Relaxed structures: KCaAs

Films of KCaAs with (100) faces were cut to different thicknesses. Each has the bulk's composition, and bare surfaces. Indices refer to the conventional cell of the ordered crystal (P4/nmm). The in-plane lattice was held at the bulk's, and all atoms relaxed.

The (100) surface of KCaAs (P4/nmm), 5.1 Å film, relaxed in HSE06 (VASP):
6
Lattice="5.1188 0 0 0 7.7008 0 0 0 15.5348" pbc="T T F"
K 2.559 3.003 6.378
Ca 0 7.129 6.596
As 2.559 6.022 7.191
As 0 1.679 8.344
Ca 2.559 0.571 8.939
K 0 4.698 9.157

The (100) surface of KCaAs (P4/nmm), 5.1 Å film, relaxed in PBEsol (GPAW):
6
Lattice="5.0648 0 0 0 7.601 0 0 0 15.5348" pbc="T T F"
K 2.532 2.952 6.379
Ca 0 7.029 6.582
As 2.532 5.936 7.228
As 0 1.665 8.307
Ca 2.532 0.572 8.953
K 0 4.649 9.156

The (100) surface of KCaAs (P4/nmm), 5.1 Å film, relaxed in r2SCAN (VASP):
6
Lattice="5.1102 0 0 0 7.6794 0 0 0 15.5348" pbc="T T F"
K 2.555 2.986 6.37
Ca 0 7.101 6.586
As 2.555 6.003 7.206
As 0 1.677 8.329
Ca 2.555 0.578 8.948
K 0 4.694 9.165

The (100) surface of KCaAs (P4/nmm), 7.6 Å film, relaxed in HSE06 (VASP):
9
Lattice="5.1188 0 0 0 7.7008 0 0 0 18.0697" pbc="T T F"
Ca 0 7.416 6.465
As 2.559 6.256 6.576
K 2.559 3.045 6.74
Ca 2.559 0.063 9.035
As 0 1.536 9.035
K 0 4.877 9.035
K 2.559 3.045 11.329
As 2.559 6.256 11.494
Ca 0 7.416 11.605

The (100) surface of KCaAs (P4/nmm), 7.6 Å film, relaxed in PBEsol (GPAW):
9
Lattice="5.0648 0 0 0 7.601 0 0 0 18.0697" pbc="T T F"
Ca 0 7.335 6.47
As 2.532 6.162 6.602
K 2.532 2.995 6.776
Ca 2.532 0.058 9.035
As 0 1.519 9.035
K 0 4.833 9.035
K 2.532 2.995 11.293
As 2.532 6.162 11.468
Ca 0 7.335 11.599

The (100) surface of KCaAs (P4/nmm), 7.6 Å film, relaxed in r2SCAN (VASP):
9
Lattice="5.1102 0 0 0 7.6794 0 0 0 18.0697" pbc="T T F"
Ca 0 7.397 6.457
As 2.555 6.233 6.591
K 2.555 3.03 6.746
Ca 2.555 0.071 9.035
As 0 1.534 9.035
K 0 4.873 9.035
K 2.555 3.03 11.324
As 2.555 6.233 11.479
Ca 0 7.397 11.612

The (100) surface of KCaAs (P4/nmm), 10.1 Å film, relaxed in HSE06 (VASP):
12
Lattice="5.1188 0 0 0 7.7008 0 0 0 20.6045" pbc="T T F"
Ca 0 6.985 6.481
K 2.559 2.634 6.667
As 2.559 5.807 6.78
As 0 1.269 8.728
K 0 4.578 9.079
Ca 2.559 7.534 9.074
Ca 0 0.166 11.531
K 2.559 3.123 11.526
As 2.559 6.431 11.877
As 0 1.893 13.824
K 0 5.067 13.938
Ca 2.559 0.716 14.124

The (100) surface of KCaAs (P4/nmm), 10.1 Å film, relaxed in PBEsol (GPAW):
12
Lattice="5.0648 0 0 0 7.601 0 0 0 20.6045" pbc="T T F"
Ca 0 6.908 6.494
K 2.532 2.595 6.704
As 2.532 5.73 6.818
As 0 1.262 8.737
K 0 4.539 9.099
Ca 2.532 7.436 9.091
Ca 0 0.165 11.513
K 2.532 3.062 11.506
As 2.532 6.339 11.868
As 0 1.871 13.786
K 0 5.006 13.9
Ca 2.532 0.694 14.111

The (100) surface of KCaAs (P4/nmm), 10.1 Å film, relaxed in r2SCAN (VASP):
12
Lattice="5.1102 0 0 0 7.6794 0 0 0 20.6045" pbc="T T F"
Ca 0 6.96 6.481
K 2.555 2.618 6.669
As 2.555 5.786 6.802
As 0 1.269 8.732
K 0 4.576 9.101
Ca 2.555 7.519 9.081
Ca 0 0.161 11.523
K 2.555 3.104 11.504
As 2.555 6.41 11.873
As 0 1.893 13.802
K 0 5.061 13.935
Ca 2.555 0.719 14.124

The (100) surface of KCaAs (P4/nmm), 12.7 Å film, relaxed in HSE06 (VASP):
15
Lattice="5.1188 0 0 0 7.7008 0 0 0 23.1393" pbc="T T F"
Ca 0 7.329 6.433
As 2.559 6.175 6.61
K 2.559 2.993 6.735
As 0 1.524 8.885
Ca 2.559 0.052 8.995
K 0 4.866 9.134
Ca 0 0.123 11.57
K 2.559 2.99 11.57
As 2.559 6.322 11.57
K 0 4.866 14.006
Ca 2.559 0.052 14.144
As 0 1.524 14.254
K 2.559 2.993 16.405
As 2.559 6.175 16.529
Ca 0 7.329 16.707

The (100) surface of KCaAs (P4/nmm), 12.7 Å film, relaxed in PBEsol (GPAW):
15
Lattice="5.0648 0 0 0 7.601 0 0 0 23.1393" pbc="T T F"
Ca 0 7.246 6.464
As 2.532 6.082 6.666
K 2.532 2.94 6.789
As 0 1.509 8.905
Ca 2.532 0.05 9.024
K 0 4.816 9.155
Ca 0 0.129 11.57
K 2.532 2.948 11.57
As 2.532 6.231 11.57
K 0 4.816 13.984
Ca 2.532 0.05 14.116
As 0 1.509 14.234
K 2.532 2.94 16.35
As 2.532 6.082 16.474
Ca 0 7.246 16.675

The (100) surface of KCaAs (P4/nmm), 12.7 Å film, relaxed in r2SCAN (VASP):
15
Lattice="5.1102 0 0 0 7.6794 0 0 0 23.1393" pbc="T T F"
Ca 0 7.31 6.43
As 2.555 6.152 6.631
K 2.555 2.974 6.742
As 0 1.521 8.89
Ca 2.555 0.057 9.003
K 0 4.861 9.137
Ca 0 0.126 11.57
K 2.555 2.979 11.57
As 2.555 6.303 11.57
K 0 4.861 14.002
Ca 2.555 0.057 14.136
As 0 1.521 14.249
K 2.555 2.974 16.397
As 2.555 6.152 16.508
Ca 0 7.31 16.71
